Relaxed structures from a DFT study of these cases:
- an O vacancy with added F near the interface of amorphous Al2O3 on amorphous InGaZnO4
- an O vacancy near the interface of amorphous Al2O3 on amorphous InGaZnO4

They can include metastable forms and reference structures, such as a clean host or a free molecule. Learned potentials proposed many of the starting structures, and made any amorphous part.

A periodic cell (Al52FGa20In20O157Zn20, charge +1), relaxed in HSE06:
270
Lattice="11 0 0 0 11 0 0 0 25.6374" pbc="T T T"
O 7.586 9.451 0.216
O 0.268 9.895 0.237
Ga 8.306 3.743 0.284
In 2.601 3.938 0.471
Zn 6.922 0.216 0.604
Zn 3.539 0.52 0.638
O 5.705 7.196 0.643
Ga 5.702 5.314 1.046
In 9.413 9.055 1.04
O 5.858 3.213 1.142
O 8.998 5.304 1.077
In 10.96 6.12 1.133
In 3.585 7.503 1.051
O 1.396 7.692 1.112
O 3.85 5.38 1.289
O 3.082 2.193 1.617
O 9.071 2.66 1.599
Zn 10.982 2.873 1.586
O 3.352 9.79 1.569
O 0.402 0.951 1.722
Zn 1.472 9.621 1.817
O 0.912 4.447 2.188
O 5.857 0.252 2.316
Ga 5.811 2.072 2.502
O 9.657 7.519 2.521
O 8.831 10.542 2.493
O 6.391 5.559 2.847
Zn 8.448 5.787 2.917
Ga 10.395 0.278 3.082
O 4.301 7.682 3.072
Ga 2.872 1.996 3.411
In 4.288 9.854 3.444
Zn 8.872 2.85 3.495
O 0.425 9.706 3.492
O 1.067 6.704 3.714
O 7.166 2.039 3.794
O 4.637 2.657 3.835
Zn 4.989 4.667 3.929
Ga 1.347 4.863 3.949
Ga 10.746 7.964 3.95
O 2.916 0.32 4.09
In 7.404 10.848 4.103
O 9.299 4.532 4.264
Zn 2.882 7.109 4.256
In 6.012 7.302 4.3
O 1.711 2.993 4.397
O 6.025 9.364 4.426
O 10.13 1.448 4.485
O 3.216 5.168 4.548
O 7.895 6.903 5.021
Zn 1.633 10.161 5.019
O 2.989 8.811 5.136
Ga 5.91 2.395 5.326
O 6.181 4.196 5.504
O 8.764 10.055 5.504
Zn 0.124 2.93 5.651
O 10.634 8.098 5.748
O 6.609 0.857 5.934
O 0.841 4.879 5.872
In 8.262 5.022 5.957
O 5.053 6.792 6.141
F 4.152 2.126 6.317
In 2.763 3.981 6.289
In 9.773 0.52 6.496
In 8.662 8.221 6.581
Zn 0.287 6.523 6.713
O 0.841 10.709 6.728
In 3.888 8.28 6.931
O 9.784 2.57 7.065
Zn 2.631 0.834 7.21
O 1.553 2.495 7.177
O 4.135 10.394 7.31
Zn 5.639 5.335 7.391
O 9.405 6.298 7.376
O 1.739 7.668 7.62
In 6.371 10.806 7.665
O 4.058 4.232 7.841
O 7.454 4.415 7.78
O 7.05 8.796 7.799
Ga 0.822 9.275 7.923
O 8.436 0.415 8.156
In 8.097 2.547 8.524
O 6.069 1.877 8.673
O 10.134 9.053 8.651
Ga 4.418 2.686 8.772
In 0.269 2.998 8.817
Zn 8.596 5.487 9.021
O 4.212 8.302 9.021
O 3.339 1.163 9.114
Ga 3.905 10.18 9.206
O 5.867 6.065 9.273
O 1.993 9.765 9.343
O 0.016 1.061 9.525
O 9.46 3.775 9.64
Zn 2.257 7.569 9.582
In 6.307 8.099 9.638
O 5.718 10.359 9.763
O 1.662 3.923 10.023
In 9.4 10.924 9.988
Zn 1.688 0.471 10.207
O 8.314 7.046 10.217
Ga 9.972 7.908 10.158
O 0.474 6.927 10.39
O 4.471 3.484 10.468
Ga 4.725 5.324 10.483
Zn 6.21 1.139 10.587
O 8.121 1.497 10.583
O 3.23 6.452 10.796
Ga 2.797 3.073 11.269
O 9.743 9.373 11.316
In 1.139 5.356 11.636
O 2.175 1.434 11.743
In 9.195 2.838 11.773
O 3.368 9.392 11.867
Zn 7.575 6.289 12.017
Ga 4.223 7.56 12.009
O 5.888 8.509 11.955
O 5.46 5.968 12.093
O 5.264 1.214 12.23
O 10.957 3.682 12.279
O 8.12 4.523 12.401
Zn 4.963 10.343 12.48
O 2.8 4.326 12.566
O 10.125 1.075 12.794
Ga 0.938 1.264 13.093
Ga 9.793 8.962 13.13
O 8.296 7.779 13.216
O 0.536 8.289 13.44
Ga 2.276 9.117 13.363
Zn 4.338 4.92 13.488
O 3.263 7.373 13.531
Ga 5.936 2.043 13.692
O 0.512 5.643 13.65
O 7.787 2.185 13.757
Ga 6.683 8.446 13.778
O 1.541 10.756 13.941
O 5.871 3.843 14.015
Al 0.06 4.006 14.083
Al 7.75 4.064 14.067
O 6.234 10.194 14.088
O 1.018 2.542 14.349
O 9.487 9.95 14.623
Al 0.627 6.995 14.677
In 9.297 1.078 14.806
O 9.433 3.795 14.85
O 7.475 5.591 15.039
O 3.122 9.243 15.125
O 5.745 7.616 15.229
Al 3.645 7.519 15.347
O 5.314 1.462 15.373
O 4.135 5.714 15.37
O 10.195 7.253 15.645
O 1.974 6.779 15.743
Al 1.962 10.448 15.685
Al 6.176 10.943 15.688
O 3.081 3.423 15.847
Al 5.84 5.702 15.836
Al 1.415 2.539 16.097
O 0.669 4.281 16.085
Al 2.452 5.062 16.104
Al 8.627 6.508 16.081
Al 9.831 8.989 16.095
O 7.815 0.332 16.225
O 2.257 1.018 16.321
Al 4.602 2.773 16.421
O 8.181 8.268 16.372
O 0.476 9.672 16.382
O 10.536 1.882 16.466
Al 9.822 3.578 16.671
O 5.759 4.11 16.776
O 5.528 9.76 16.806
Al 6.51 8.231 16.94
O 8.081 2.811 17.249
O 8.93 5.145 17.2
O 3.957 7.672 17.301
O 6.67 6.401 17.361
Al 7.289 4.322 17.627
O 2.728 10.173 17.694
Al 7.897 1.159 17.783
O 4.302 1.946 17.934
O 2.514 5.225 17.869
Al 4.187 9.318 17.854
O 1.54 2.593 18.066
Al 0.987 9.591 18.091
Al 2.639 1.069 18.151
Al 2.731 6.886 18.346
O 10.323 3.522 18.499
O 10.183 9.099 18.546
Al 10.888 1.798 18.64
Al 1.148 4.315 18.645
O 1.374 7.959 18.577
O 6.485 0.54 18.651
O 6.725 8.497 18.721
O 0.869 0.214 18.832
O 9.327 0.818 18.751
O 0.116 5.757 18.898
Al 7.204 6.789 19.15
Al 9.457 5.058 19.209
O 7.463 4.752 19.332
O 8.941 6.841 19.325
Al 10.692 7.446 19.277
Al 5.12 1.517 19.473
O 4.546 9.356 19.635
Al 9.48 10.307 19.646
Al 6.377 9.973 19.793
O 3.343 0.894 19.884
O 3.467 6.745 19.949
O 1.878 4.253 20.346
O 0.449 1.922 20.444
O 5.954 6.395 20.357
O 5.989 2.81 20.452
O 7.994 10.173 20.498
Al 0.966 0.206 20.715
Al 4.849 7.772 20.736
Al 6.157 4.63 20.785
O 5.572 0.361 20.881
O 9.77 4.714 20.937
O 2.061 9.767 20.85
Al 3.749 10.475 20.938
O 0.102 7.483 21.004
Al 2.953 5.481 21.058
O 10.44 10.371 21.076
Al 1.301 3.004 21.468
O 6.198 8.794 21.455
O 4.378 4.577 21.638
Al 6.606 1.667 21.802
Al 0.059 5.784 21.799
Al 1.661 8.175 21.765
O 3.613 8.248 22
O 1.824 6.287 22.148
Al 7.597 9.619 22.124
O 8.268 2.346 22.237
O 7.191 4.852 22.3
Al 8.878 4.198 22.382
O 0.986 0.473 22.528
O 2.688 2.454 22.497
O 0.438 3.978 22.627
O 3.86 10.935 22.746
Al 4.146 3.358 22.898
Al 10.605 10.235 22.86
O 7.003 0.107 22.999
O 9.061 9.072 22.979
O 5.61 2.384 23.115
O 9.792 5.933 23.084
Al 2.459 0.849 23.291
O 0.765 8.857 23.27
O 5.044 6.462 23.614
Al 4.151 7.923 23.623
Al 6.587 5.763 23.699
Al 9.289 7.459 23.746
Al 5.353 10.839 23.701
Al 8.701 1.712 23.847
O 9.989 0.517 24.176
O 9.317 3.533 24.194
O 7.592 7.162 24.18
O 5.368 9.138 24.235
Al 0.104 3.915 24.315
O 4.072 3.472 24.666
O 2.835 8.048 24.758
O 2.134 0.514 24.948
Al 5.719 2.636 24.996
Al 1.047 8.388 24.999
O 6.706 4.621 25.096
O 5.197 0.804 25.206
O 7.505 1.949 25.157
O 1.012 5.103 25.221
O 10.275 7.649 25.217
Al 6.558 8.214 25.171
O 0.572 2.549 25.32
Al 0.429 0.723 25.481
